Relaxed point defects in TmGaF6 (Fm-3m)

Each is one defect in a periodic cell, named by the atoms that it adds and removes. Nearby atoms may have rearranged, and its site needn't be the most stable one. Unless it was free, the lattice is the bulk crystal's, which may come from another functional.

One interstitial H atom (F36Ga6HTm6, charge +1), loosely relaxed in r2SCAN:
49
Lattice="8.0162 -4.0081 4.0081 8.0162 4.0081 -4.0081 4.0081 8.0162 4.0081" pbc="T T T"
F 8.009 4.024 -1.898
F 13.866 0.268 -0.159
F 5.917 0.326 -0.085
Tm 8.041 0.03 0.018
Ga 11.988 0.041 0.01
Tm 15.913 0.056 0.003
F 3.619 1.826 0.014
F 11.817 1.942 -0.002
F 8.257 2.155 0.02
F 6.128 3.786 0.036
Tm 4.005 4.004 0.001
Ga 8.018 4.037 0.011
Tm 12.028 4.069 0.024
F 9.907 4.289 -0.01
F 7.781 5.918 0.003
F 12.422 6.24 0.008
Ga 11.969 8.08 0.02
F 11.641 9.946 -0.001
F 14.146 3.811 0.07
F 10.131 7.74 0.12
F 3.938 0.005 1.867
F 12.153 0.035 1.898
F 16.12 4.048 1.898
F 8.02 4.051 1.92
F 12.218 8.107 1.874
F 7.93 0.008 2.131
F 11.914 4.023 2.135
F 15.846 8.036 2.118
F 4.058 4.05 2.159
F 7.829 7.979 2.164
F 13.925 4.232 3.897
F 8.266 -1.875 4.033
Ga 8.018 0.024 4.018
F 9.904 0.246 3.951
F 7.769 1.924 4.009
F 12.224 2.12 4.038
Tm 8.12 4.002 4.029
Ga 12.063 4.022 4.025
Tm 16.023 4.032 4.014
F 5.958 4.855 3.966
F 11.825 5.917 4.015
H 5.999 6.05 4.016
F 8.38 6.142 4.033
F 16.243 6.162 4.022
Ga 8.095 8.01 4.012
F 6.037 7.187 4.062
F 10.176 3.81 4.174
F 14.14 7.834 4.163
F 12.197 4.043 5.924

One interstitial H atom (F36Ga6HTm6, charge -1), loosely relaxed in r2SCAN:
49
Lattice="8.0162 -4.0081 4.0081 8.0162 4.0081 -4.0081 4.0081 8.0162 4.0081" pbc="T T T"
Tm 8.021 4.041 -3.963
F 8.043 3.862 -1.847
F 12.09 9.96 -0.262
F 3.805 2.023 -0.192
F 12.108 1.932 -0.115
F 8.179 5.861 -0.109
Ga 11.96 0.026 0.021
F 2.108 0.064 -0.033
F 10.075 0.136 -0.017
Ga 7.956 3.959 0.042
F 14.063 4.124 0.009
F 6.068 4.176 -0.036
Ga 12.061 8.078 0.024
F 13.879 -0.062 0.076
Ga 4.057 0.105 0.102
F 7.733 2.08 0.127
Tm 11.935 4.062 0.071
Tm 8.041 7.997 0.069
F 10.163 8.164 0.051
F 9.835 3.787 0.202
F 11.969 6.197 0.235
H 5.544 0.323 0.459
F 12.284 8.456 1.849
F 11.963 0.204 1.904
F 7.906 4.143 1.92
F 15.984 4.144 1.913
F 3.611 0.289 2.032
F 7.862 -0.092 2.099
F 3.963 3.854 2.137
F 16.041 7.897 2.142
F 12.094 3.972 2.194
F 8.004 7.939 2.171
F 10.507 6.803 2.897
F 8.036 1.955 3.927
F 5.937 3.974 3.922
Tm 11.874 7.903 3.9
F 9.824 0.036 3.996
Ga 7.936 0.059 3.996
Tm 11.95 0.074 4.03
Tm 8.06 4.109 4.032
F 10.185 4.219 4.038
F 7.906 -1.843 4.145
F 13.957 3.674 4.094
Ga 12.085 4.063 4.076
F 12.585 5.866 4.137
F 11.815 2.182 4.174
F 15.904 6.134 4.157
F 7.896 6.193 4.279
F 11.973 4.14 5.96

One interstitial H atom (F36Ga6HTm6, atomic moments summing to 0.8 μB), loosely relaxed in r2SCAN:
49
Lattice="8.0162 -4.0081 4.0081 8.0162 4.0081 -4.0081 4.0081 8.0162 4.0081" pbc="T T T"
F 7.935 4.047 -1.901
F 13.847 0.298 -0.212
F 5.938 0.37 -0.217
F 9.935 4.295 -0.106
Tm 15.893 0.009 0
Ga 4.042 0.074 0.048
Tm 7.991 0.062 0.02
Ga 11.965 0.054 -0.006
F 11.774 1.947 -0.002
F 3.795 2.073 0.029
F 8.292 2.177 0.001
Ga 8.046 4.06 0.001
Tm 12.074 4.067 0.044
F 7.779 5.932 -0.012
F 12.392 6.217 0.039
Ga 11.918 8.039 0.014
F 11.451 9.892 -0.005
F 6.159 3.843 0.086
F 10.101 7.63 0.101
F 14.189 3.761 0.278
F 12.192 0.1 1.871
F 8.116 4.026 1.902
F 16.28 4.039 1.879
F 12.164 8.106 1.881
F 4.451 0.094 2.03
F 7.904 8.057 2.049
F 7.848 -0.008 2.143
F 3.959 4.089 2.145
F 15.797 8.041 2.109
F 11.83 4.067 2.167
F 9.917 0.301 3.838
F 13.919 4.339 3.817
F 5.869 4.561 3.939
F 8.283 -1.906 4.017
Ga 8.043 0 4.022
Tm 12.053 0.101 3.998
F 7.766 1.894 4.009
F 12.332 2.215 4.04
Tm 8.122 3.998 4.022
Ga 12.06 4.083 4.038
Tm 16.021 4.054 3.994
F 8.431 6.048 4.011
F 16.248 6.19 3.977
H 5.812 5.834 4.073
F 11.778 5.952 4.051
F 10.188 3.743 4.249
F 5.737 6.864 4.185
F 14.116 7.835 4.181
F 12.242 4.079 5.931

O in place of one F atom (F35Ga6OTm6, charge +1, atomic moments summing to 1.7 μB), loosely relaxed in r2SCAN:
48
Lattice="8.0162 -4.0081 4.0081 8.0162 4.0081 -4.0081 4.0081 8.0162 4.0081" pbc="T T T"
F 7.992 3.957 -1.923
F 13.765 0.305 -0.279
F 5.992 0.292 -0.19
F 9.917 4.22 -0.113
O 2.156 -0.032 0.038
Tm 8.084 -0.001 0
Tm 15.742 0.013 -0.01
F 3.735 1.843 -0.021
F 11.699 1.88 -0.034
F 8.256 2.123 0.037
Ga 8.037 4.006 0.009
Tm 12.024 3.99 0.045
F 7.837 5.892 -0.049
F 12.195 6.111 0.031
Ga 12.044 8.001 -0.003
F 11.927 9.932 -0.045
F 6.146 3.796 0.056
F 14.148 3.762 0.134
F 10.151 7.896 0.158
F 4.081 0.023 1.867
F 12.214 0.043 1.88
F 16.182 4.02 1.876
F 8.138 4.057 1.9
F 12.202 8.062 1.885
F 7.839 -0.086 2.117
F 3.876 3.956 2.115
F 15.746 7.956 2.122
F 11.868 3.939 2.154
F 7.812 7.952 2.153
F 9.908 0.15 3.844
F 5.909 4.173 3.848
F 13.917 4.197 3.881
Ga 8.02 -0.029 3.996
Tm 12.031 0.022 4.004
F 7.844 1.857 3.965
Tm 8.021 3.963 4.018
Ga 12.033 4.017 4.039
Tm 16.038 4.006 3.981
F 11.819 5.897 3.991
F 8.176 6.145 4.049
F 16.255 6.131 4.036
Ga 8.224 8.017 4.001
Ga 15.936 8.008 4.008
F 8.239 -1.941 4.051
F 12.196 2.126 4.095
F 10.146 3.845 4.251
F 14.127 7.713 4.281
F 12.245 4.056 5.951

O in place of one F atom (F35Ga6OTm6, charge +3), loosely relaxed in r2SCAN:
48
Lattice="8.0162 -4.0081 4.0081 8.0162 4.0081 -4.0081 4.0081 8.0162 4.0081" pbc="T T T"
F 8.032 3.972 -1.974
F 11.578 9.7 -0.163
F 11.584 1.838 -0.056
F 4.06 1.966 -0.064
F 9.915 4.216 -0.072
F 7.846 5.931 -0.132
F 5.982 0.028 -0.013
Tm 8.1 0.023 0.003
Ga 4.158 0.126 0.001
O 2.011 0.159 0.043
F 13.816 0.459 -0.016
F 8.165 2.162 0.025
F 14.21 3.661 -0.006
Tm 12.03 3.909 0.048
F 6.133 3.969 -0.045
Ga 8.031 4.048 -0.034
Ga 11.981 7.821 0
F 1.514 1.466 0.116
F 10.1 7.585 0.129
F 12.338 6.001 0.153
F 16.042 3.995 1.811
F 3.973 0.124 1.885
F 12.007 0.058 1.888
F 8.057 4.143 1.857
F 12.073 8.086 1.878
F 3.889 3.751 2.122
F 15.974 8.01 2.102
F 7.897 8.084 2.129
F 8.015 -0.124 2.168
F 11.969 3.835 2.176
F 7.708 2.077 3.912
F 5.808 4.25 3.917
F 11.869 5.916 3.926
F 9.822 0.105 3.976
Tm 12.007 0.08 4.022
Ga 7.956 0.286 3.981
Tm 16.029 4.048 3.974
Tm 7.958 4.194 3.983
F 13.896 4.168 4.015
F 16.455 6.159 3.985
F 7.798 6.313 4.036
F 14.157 7.572 4.039
Tm 19.702 7.689 3.994
Ga 15.971 8.002 3.999
F 10.093 3.969 4.134
Ga 11.997 4.055 4.061
F 12.093 2.183 4.282
F 12.076 4.203 6.003

O in place of one F atom (F35Ga6OTm6, atomic moments summing to 0.8 μB), loosely relaxed in r2SCAN:
48
Lattice="8.0162 -4.0081 4.0081 8.0162 4.0081 -4.0081 4.0081 8.0162 4.0081" pbc="T T T"
F 7.858 3.977 -1.883
F 9.912 3.851 -0.182
Ga 4.05 0.01 0.019
Tm 8.02 0.001 0.019
Ga 11.995 0.011 0.008
Tm 15.966 0.009 0.008
F 4.307 1.902 -0.029
F 12.17 1.897 -0.04
F 7.858 2.124 0.04
Tm 4.017 3.999 0.015
Ga 8.028 4.007 0.015
Tm 12.036 4.021 0.029
F 8.189 5.895 -0.023
Tm 8.013 8.019 0.014
Ga 12.021 8.027 0.024
F 12.123 9.913 -0.027
F 11.88 6.141 0.07
O 2.159 0.217 0.178
F 10.131 0.181 0.233
F 6.147 4.189 0.183
F 14.157 4.207 0.228
F 10.135 8.162 0.226
F 4.227 0.053 1.918
F 12.23 0.056 1.893
F 8.229 4.036 1.9
F 16.26 4.037 1.901
F 12.245 8.061 1.906
F 7.809 -0.028 2.141
F 3.789 3.965 2.14
F 11.791 3.966 2.15
F 7.807 7.994 2.128
F 15.771 7.978 2.131
F 9.905 -0.211 3.817
F 13.907 3.846 3.797
F 5.892 3.889 3.815
F 9.926 7.836 3.81
F 17.87 7.851 3.787
F 7.78 -1.878 4.048
Ga 8.024 -0.002 4.028
F 8.212 1.882 3.991
Tm 8.024 4.006 4.023
Ga 12.03 4.006 4.035
F 12.192 5.894 3.992
F 11.878 2.117 4.086
F 7.971 6.118 4.064
F 15.846 6.137 4.053
F 10.151 4.148 4.268
F 12.273 4.067 5.921

O in place of one F atom (F35Ga6OTm6, charge +2, atomic moments summing to 0.9 μB), loosely relaxed in r2SCAN:
48
Lattice="8.0162 -4.0081 4.0081 8.0162 4.0081 -4.0081 4.0081 8.0162 4.0081" pbc="T T T"
F 7.967 3.876 -2.007
F 11.631 9.691 -0.328
F 4.097 1.953 -0.164
F 9.91 4.196 -0.164
F 7.863 5.928 -0.235
F 13.796 0.468 -0.08
F 11.592 1.842 -0.11
Ga 4.194 0.116 -0.008
F 14.208 3.682 0.008
Tm 12.007 3.91 0.046
F 6.131 3.962 0.004
Ga 8.026 4.057 -0.032
Ga 11.991 7.811 -0.026
F 8.138 2.164 0.068
F 10.106 7.647 0.131
O 1.952 0.353 0.174
F 12.31 5.995 0.225
F 1.62 1.603 0.627
F 16.055 4.062 1.803
F 12.104 8.188 1.838
F 12.047 0.106 1.884
F 4.032 0.188 1.867
F 8.124 4.237 1.857
F 7.968 -0.101 2.135
F 3.858 3.638 2.093
F 15.925 7.953 2.095
F 11.938 3.789 2.17
F 7.811 8.021 2.153
F 5.825 4.197 3.846
F 9.818 0.027 3.937
F 7.788 2.088 3.854
F 11.926 5.922 3.88
F 9.998 7.918 3.898
Tm 12.032 0.088 4.019
Ga 7.958 0.289 3.956
Tm 16.022 4.024 3.989
F 13.895 4.124 4.001
Tm 7.96 4.21 3.983
F 16.438 6.154 4.036
Tm 19.634 7.655 3.962
Tm 12.108 8.039 3.962
Ga 15.947 8.001 3.995
Ga 11.998 4.066 4.056
F 7.677 6.342 4.113
F 14.143 7.594 4.104
F 10.095 4.057 4.185
F 12.021 2.188 4.34
F 12.125 4.261 6.039

One Ga vacancy (F48Ga7Tm8, net moment 1 μB), relaxed in r2SCAN:
63
Lattice="8.0162 0 -8.0162 -8.0162 -8.0162 0 0 8.0162 -8.0162" pbc="T T T"
F 4.487 4.361 -14.062
F -0.008 -0.099 -13.928
F 2.029 3.007 -12.267
F -1.938 -0.318 -12.055
F 1.861 0.16 -12.054
F -0.316 1.831 -12.108
Tm 3.948 7.874 -12.053
F 0.191 -1.912 -11.981
Ga -0.063 -0.035 -12.049
Tm 0.026 3.961 -12.02
Tm 7.993 3.982 -11.988
F 2.608 4.494 -11.817
F 5.932 4.399 -11.32
F 3.277 5.991 -11.234
F -0.024 0.043 -10.17
F 4.73 3.401 -10.117
F 4.017 0.259 -9.978
F 0.241 -4.152 -9.878
F -3.935 0.157 -9.935
F 0.306 3.921 -9.93
F 4.059 -1.854 -8.392
F -1.705 3.998 -8.278
Tm -3.825 -4.02 -8.061
F 0.181 -2.123 -8.13
F -3.94 -1.886 -8.135
F 2.177 0.023 -8.06
Ga 4.059 -0.011 -8.06
F 5.942 -0.014 -8.071
F 0.156 5.888 -8.086
Ga 0.176 -4.01 -7.993
Tm -7.96 -0.003 -8.04
F -5.832 0.013 -8.044
Ga -3.95 0.019 -8.049
F -2.069 -0.037 -8.013
Tm 0.053 -0.009 -8.039
Tm -3.833 4.038 -7.982
Ga 0.152 4 -8.025
F 2.05 3.996 -7.983
F 0.08 -5.9 -7.888
F 2.04 -4.041 -7.926
F -1.714 -3.934 -7.933
F -3.897 1.884 -7.892
F 4.091 1.869 -7.853
F 0.14 2.113 -7.95
F 4.024 -0.268 -6.172
F 0.141 -3.883 -6.101
F -3.994 -0.071 -6.117
F -0.014 4.06 -6.127
F -3.9 -3.972 -5.919
F -0.07 -0.102 -5.915
F -3.882 -6.043 -4.197
F -5.904 -4.23 -4.105
F 1.83 0.188 -4.113
F -0.257 1.875 -4.104
Ga -4.001 -4.175 -4.034
F -2.096 -3.971 -3.995
Tm -4.072 -0.21 -4.014
F -1.961 -0.117 -4.008
Ga -0.046 -0.013 -4.036
F -4.162 -2.241 -3.927
F 0.06 -1.904 -3.945
F -4.01 -4.23 -2.183
F -0.002 0.071 -2.155
